Relaxed surfaces of BeNi2Al (Fm-3m)

Miller indices refer to the conventional cell with roughly a = 5.5 Å. A slab's termination, or an adsorbate's site, needn't be the most stable one. Unless it was free, the lattice is the bulk crystal's, which may come from another functional.

A (110) slab (4 Al, 4 Be and 8 Ni atoms), relaxed in r2SCAN:
16
Lattice="3.8834 0 0 0 5.492 0 0 0 19.8051" pbc="T T F"
Al 0 2.746 6.788
Be 0 0 7.075
Ni 1.942 1.385 7.1
Ni 1.942 4.107 7.1
Al 1.942 0 8.944
Ni 0 1.403 8.932
Be 1.942 2.746 8.94
Ni 0 4.089 8.932
Be 0 0 10.865
Ni 1.942 1.343 10.873
Al 0 2.746 10.862
Ni 1.942 4.148 10.873
Ni 0 1.361 12.705
Be 1.942 2.746 12.73
Ni 0 4.131 12.705
Al 1.942 0 13.018

A (110) slab with CO2H added as an adsorbate (8 Al, 8 Be, 1 C, 1 H, 16 Ni and 2 O atoms), relaxed in r2SCAN with the first 16 atoms held:
36
Lattice="3.8834 5.492 0 -3.8834 5.492 0 0 0 19.8051" pbc="T T F"
Al 0 2.746 5.538
Al 0 8.238 5.538
Be 0 0 5.825
Ni -1.942 4.107 5.85
Ni 1.942 4.107 5.85
Be 0 5.492 5.825
Ni -1.942 6.877 5.85
Ni 1.942 6.877 5.85
Ni 0 1.403 7.682
Be -1.942 2.746 7.69
Be 1.942 2.746 7.69
Ni 0 4.089 7.682
Al -1.942 5.492 7.694
Al 1.942 5.492 7.694
Ni 0 6.894 7.682
Ni 0 9.581 7.682
Al 0.004 2.746 9.603
Ni 1.918 4.135 9.609
Be 0.021 5.489 9.617
Be 3.875 5.487 9.603
Ni 1.954 6.843 9.599
Al 0.01 8.248 9.58
Ni -1.918 4.178 9.667
Ni -1.924 6.809 9.656
Ni 0.028 1.362 11.437
Ni 0.032 6.898 11.414
Be -1.878 8.239 11.437
Be 1.945 8.218 11.419
Ni 0.026 9.61 11.42
Ni 0.082 4.103 11.554
Al 1.999 5.493 11.694
Al -1.964 5.51 11.911
C -0.429 4.296 13.343
O -1.394 5.071 13.643
H 0.819 3.118 14.068
O 0.128 3.715 14.392

A (110) slab with CO2H added as an adsorbate (8 Al, 8 Be, 1 C, 1 H, 16 Ni and 2 O atoms), relaxed in r2SCAN with the first 16 atoms held:
36
Lattice="3.8834 5.492 0 -3.8834 5.492 0 0 0 19.8051" pbc="T T F"
Al 0 2.746 5.538
Al 0 8.238 5.538
Be 0 0 5.825
Ni -1.942 4.107 5.85
Ni 1.942 4.107 5.85
Be 0 5.492 5.825
Ni -1.942 6.877 5.85
Ni 1.942 6.877 5.85
Ni 0 1.403 7.682
Be -1.942 2.746 7.69
Be 1.942 2.746 7.69
Ni 0 4.089 7.682
Al -1.942 5.492 7.694
Al 1.942 5.492 7.694
Ni 0 6.894 7.682
Ni 0 9.581 7.682
Al -0.005 2.745 9.612
Ni -1.93 4.134 9.588
Ni 1.926 4.117 9.635
Be -0.006 5.478 9.589
Be 3.873 5.501 9.6
Ni 1.934 6.845 9.593
Ni -1.957 6.864 9.645
Al -0.008 8.241 9.599
Ni 0.006 6.82 11.4
Be 1.84 8.238 11.413
Ni -0.007 9.653 11.417
Ni -0.076 1.354 11.467
Ni -0.119 4.088 11.55
Al -1.982 5.482 11.656
Al 1.907 5.475 11.671
Be -1.779 8.203 11.713
C 0.353 3.257 13.141
O 1.478 2.654 13.215
H -1.139 3.74 14.162
O -0.301 3.276 14.298

A (110) slab with CO2H added as an adsorbate (8 Al, 8 Be, 1 C, 1 H, 16 Ni and 2 O atoms), relaxed in r2SCAN with the first 16 atoms held:
36
Lattice="3.8834 5.492 0 -3.8834 5.492 0 0 0 19.8051" pbc="T T F"
Al 0 2.746 5.538
Al 0 8.238 5.538
Be 0 0 5.825
Ni -1.942 4.107 5.85
Ni 1.942 4.107 5.85
Be 0 5.492 5.825
Ni -1.942 6.877 5.85
Ni 1.942 6.877 5.85
Ni 0 1.403 7.682
Be -1.942 2.746 7.69
Be 1.942 2.746 7.69
Ni 0 4.089 7.682
Al -1.942 5.492 7.694
Al 1.942 5.492 7.694
Ni 0 6.894 7.682
Ni 0 9.581 7.682
Be 0.003 0.028 9.586
Al 0.001 2.746 9.605
Ni -1.935 4.127 9.649
Ni 1.943 4.139 9.584
Be 0.003 5.464 9.586
Ni -1.94 6.845 9.584
Ni 1.949 6.857 9.649
Al 0.011 8.238 9.612
Ni -0.025 6.753 11.387
Be -1.819 8.238 11.375
Ni -0.025 9.723 11.387
Ni 0.088 1.468 11.555
Ni 0.088 4.024 11.555
Al -1.934 5.489 11.705
Al 1.949 5.495 11.705
Be 1.689 8.238 11.706
C -0.367 2.746 13.038
O -1.644 2.746 13.216
H 1.256 2.746 14
O 0.309 2.746 14.194

A (110) slab with CO2H added as an adsorbate (8 Al, 8 Be, 1 C, 1 H, 16 Ni and 2 O atoms), relaxed in r2SCAN with the first 16 atoms held:
36
Lattice="3.8834 5.492 0 -3.8834 5.492 0 0 0 19.8051" pbc="T T F"
Al 0 2.746 5.538
Al 0 8.238 5.538
Be 0 0 5.825
Ni -1.942 4.107 5.85
Ni 1.942 4.107 5.85
Be 0 5.492 5.825
Ni -1.942 6.877 5.85
Ni 1.942 6.877 5.85
Ni 0 1.403 7.682
Be -1.942 2.746 7.69
Be 1.942 2.746 7.69
Ni 0 4.089 7.682
Al -1.942 5.492 7.694
Al 1.942 5.492 7.694
Ni 0 6.894 7.682
Ni 0 9.581 7.682
Al 0.007 2.746 9.588
Ni -1.942 4.125 9.578
Be -3.864 5.492 9.563
Be -0.019 5.492 9.562
Ni 1.942 6.824 9.633
Al -0.007 8.238 9.588
Ni 1.942 4.174 9.724
Ni -1.942 6.855 9.652
Ni -0.027 1.325 11.398
Ni -0.022 4.167 11.377
Ni 0.028 6.817 11.398
Ni 0.024 9.659 11.377
Be -1.941 2.757 11.456
Al -1.941 5.472 11.714
Be 1.943 2.752 11.793
Al 1.943 5.517 11.998
O 1.94 2.827 13.422
O 1.94 5.034 13.819
C 1.94 3.827 14.186
H 1.942 3.631 15.263

A (110) slab with CO2H added as an adsorbate (8 Al, 8 Be, 1 C, 1 H, 16 Ni and 2 O atoms), relaxed in r2SCAN with the first 16 atoms held:
36
Lattice="3.8834 5.492 0 -3.8834 5.492 0 0 0 19.8051" pbc="T T F"
Al 0 2.746 5.538
Al 0 8.238 5.538
Be 0 0 5.825
Ni -1.942 4.107 5.85
Ni 1.942 4.107 5.85
Be 0 5.492 5.825
Ni -1.942 6.877 5.85
Ni 1.942 6.877 5.85
Ni 0 1.403 7.682
Be -1.942 2.746 7.69
Be 1.942 2.746 7.69
Ni 0 4.089 7.682
Al -1.942 5.492 7.694
Al 1.942 5.492 7.694
Ni 0 6.894 7.682
Ni 0 9.581 7.682
Al -0.007 2.765 9.611
Ni 1.919 4.133 9.617
Be 0.016 5.477 9.642
Be 3.864 5.488 9.588
Ni 1.946 6.852 9.582
Al 0.002 8.245 9.576
Ni -1.929 4.187 9.683
Ni -1.94 6.813 9.657
Ni 0.02 1.334 11.401
Ni 0.015 6.898 11.418
Be -1.861 8.229 11.434
Be 1.892 8.199 11.405
Ni 0.014 9.615 11.42
Ni 0.037 4.079 11.563
Al 1.973 5.51 11.662
Al -1.951 5.515 11.945
O 0.01 3.89 13.525
O -1.695 5.323 13.78
C -0.803 4.533 14.221
H -0.752 4.409 15.308

A (110) slab with CO2H added as an adsorbate (8 Al, 8 Be, 1 C, 1 H, 16 Ni and 2 O atoms), relaxed in r2SCAN with the first 16 atoms held:
36
Lattice="3.8834 5.492 0 -3.8834 5.492 0 0 0 19.8051" pbc="T T F"
Al 0 2.746 5.538
Al 0 8.238 5.538
Be 0 0 5.825
Ni -1.942 4.107 5.85
Ni 1.942 4.107 5.85
Be 0 5.492 5.825
Ni -1.942 6.877 5.85
Ni 1.942 6.877 5.85
Ni 0 1.403 7.682
Be -1.942 2.746 7.69
Be 1.942 2.746 7.69
Ni 0 4.089 7.682
Al -1.942 5.492 7.694
Al 1.942 5.492 7.694
Ni 0 6.894 7.682
Ni 0 9.581 7.682
Be -0.001 0 9.581
Al 0 2.782 9.574
Be 0 5.492 9.584
Al 0 8.202 9.574
Ni -1.951 4.175 9.659
Ni 1.95 4.175 9.659
Ni -1.951 6.809 9.659
Ni 1.95 6.809 9.659
Ni 0.001 1.422 11.359
Ni 0.001 4.168 11.443
Ni 0.001 6.816 11.443
Ni 0.001 9.562 11.359
Be -1.941 2.746 11.453
Be -1.941 8.238 11.453
Al -1.955 5.492 11.955
Al 1.957 5.492 11.955
O -2.748 5.492 13.701
O 2.748 5.492 13.701
C 0 0 14.246
H 0 0 15.342
